Relaxed structures: Ge/Si0.03125Ge0.96875 on Si0.5Ge0.5(110)

Each layer is strained to the substrate's lattice, and an alloy is one quasirandom cell.

Bulk Si0.03125Ge0.96875, strained in its (110) plane (Si0.03125Ge0.96875), relaxed in r2SCAN+rVV10:
{"group": "Pmm2", "cell": {"a": 7.836, "b": 8.051, "c": 11.082}, "sites": [["Ge", "1a", 0, 0, 0.499], ["Ge", "1a", 0, 0, 0.9989], ["Ge", "1b", 0, 0.5, 0.4991], ["Ge", "1c", 0.5, 0, 0.4992], ["Ge", "1c", 0.5, 0, 0.9991], ["Ge", "1d", 0.5, 0.5, 0.4989], ["Ge", "1d", 0.5, 0.5, 0.999], ["Ge", "2e", 0.2494, 0, 0.6266], ["Ge", "2e", 0.2498, 0, 0.1259], ["Ge", "2f", 0.2466, 0.5, 0.1239], ["Ge", "2f", 0.2501, 0.5, 0.626], ["Ge", "2g", 0, 0.25, 0.3759], ["Ge", "2g", 0, 0.2535, 0.878], ["Ge", "2h", 0.5, 0.25, 0.8759], ["Ge", "2h", 0.5, 0.2504, 0.3753], ["Ge", "4i", 0.2494, 0.2505, 0.7497], ["Ge", "4i", 0.2495, 0.2505, 0.2484], ["Si", "1b", 0, 0.5, 0.9993]]}

A superlattice of the two layers (126 Ge and 2 Si atoms), relaxed in r2SCAN:
128
Lattice="7.8362 0 0 0 11.082 0 0 0 32.2404" pbc="T T T"
Ge 0 0.01 1.007
Ge 3.918 0.011 1.012
Ge 1.959 4.143 1.012
Ge 5.877 4.143 1.012
Ge 0 5.551 1.014
Ge 3.918 5.551 1.012
Ge 1.96 9.683 1.011
Ge 5.876 9.683 1.011
Ge 0 1.371 3.026
Ge 3.918 1.372 3.029
Ge 1.959 2.78 3.029
Ge 5.877 2.78 3.029
Ge 0 6.914 3.03
Ge 3.918 6.913 3.029
Ge 1.959 8.322 3.029
Ge 5.877 8.322 3.029
Ge 0 0.011 5.046
Ge 3.918 0.01 5.046
Ge 1.959 4.142 5.046
Ge 5.877 4.142 5.046
Ge 0 5.551 5.046
Ge 3.918 5.551 5.047
Ge 1.959 9.684 5.046
Ge 5.877 9.684 5.046
Ge 0 1.371 7.066
Ge 3.918 1.372 7.063
Ge 1.959 2.78 7.064
Ge 5.877 2.78 7.064
Ge 0 6.913 7.063
Ge 3.918 6.914 7.064
Ge 1.959 8.322 7.063
Ge 5.877 8.322 7.063
Ge 0 0.011 9.087
Ge 3.918 0.01 9.08
Ge 1.959 4.143 9.081
Ge 5.877 4.143 9.081
Ge 0 5.551 9.079
Ge 3.918 5.551 9.081
Ge 1.959 9.684 9.081
Ge 5.877 9.684 9.081
Ge 0 1.375 11.107
Ge 3.918 1.374 11.096
Ge 1.96 2.783 11.099
Ge 5.876 2.783 11.099
Ge 0 6.913 11.096
Ge 3.918 6.91 11.101
Ge 1.959 8.32 11.097
Ge 5.877 8.32 11.097
Ge 0 0.012 13.125
Ge 3.918 0.011 13.112
Ge 1.957 4.141 13.119
Ge 5.879 4.141 13.119
Ge 0 5.552 13.113
Ge 3.918 5.552 13.124
Ge 1.958 9.686 13.111
Ge 5.878 9.686 13.111
Ge 3.918 1.375 15.127
Ge 1.954 2.774 15.134
Ge 5.883 2.774 15.134
Ge 0 6.917 15.126
Ge 3.918 6.928 15.135
Ge 1.954 8.332 15.132
Ge 5.882 8.332 15.132
Ge 0 1.35 15.165
Si 0 0.01 17.147
Ge 3.918 0.011 17.141
Ge 1.96 4.146 17.141
Ge 5.877 4.146 17.141
Ge 0 5.553 17.14
Ge 3.918 5.555 17.142
Ge 1.931 9.711 17.141
Ge 5.905 9.711 17.141
Ge 0 1.354 19.128
Ge 1.954 2.776 19.15
Ge 5.882 2.776 19.15
Ge 1.955 8.33 19.149
Ge 5.881 8.33 19.149
Ge 3.918 1.376 19.153
Ge 0 6.917 19.153
Ge 3.918 6.924 19.151
Ge 0 0.014 21.167
Ge 3.918 0.011 21.167
Ge 1.954 4.14 21.167
Ge 5.882 4.14 21.167
Ge 0 5.553 21.167
Ge 3.918 5.552 21.167
Ge 1.957 9.687 21.167
Ge 5.879 9.687 21.167
Ge 0 1.354 23.206
Ge 3.918 1.376 23.18
Ge 1.954 2.776 23.184
Ge 5.882 2.776 23.184
Ge 0 6.917 23.181
Ge 3.918 6.924 23.183
Ge 1.955 8.33 23.184
Ge 5.881 8.33 23.184
Si 0 0.009 25.187
Ge 3.918 0.012 25.193
Ge 1.96 4.146 25.193
Ge 5.876 4.146 25.193
Ge 0 5.553 25.194
Ge 3.918 5.555 25.192
Ge 1.932 9.711 25.192
Ge 5.904 9.711 25.192
Ge 0 1.35 27.168
Ge 3.918 1.374 27.207
Ge 1.953 2.774 27.2
Ge 5.883 2.774 27.2
Ge 0 6.918 27.207
Ge 3.918 6.928 27.199
Ge 1.954 8.332 27.202
Ge 5.882 8.332 27.202
Ge 0 0.013 29.208
Ge 3.918 0.011 29.222
Ge 1.956 4.141 29.215
Ge 5.88 4.141 29.215
Ge 0 5.553 29.221
Ge 3.918 5.551 29.21
Ge 1.958 9.686 29.222
Ge 5.878 9.686 29.222
Ge 0 1.375 31.228
Ge 3.918 1.374 31.237
Ge 1.959 2.783 31.234
Ge 5.877 2.783 31.234
Ge 0 6.913 31.238
Ge 3.918 6.91 31.232
Ge 1.96 8.32 31.236
Ge 5.877 8.32 31.236
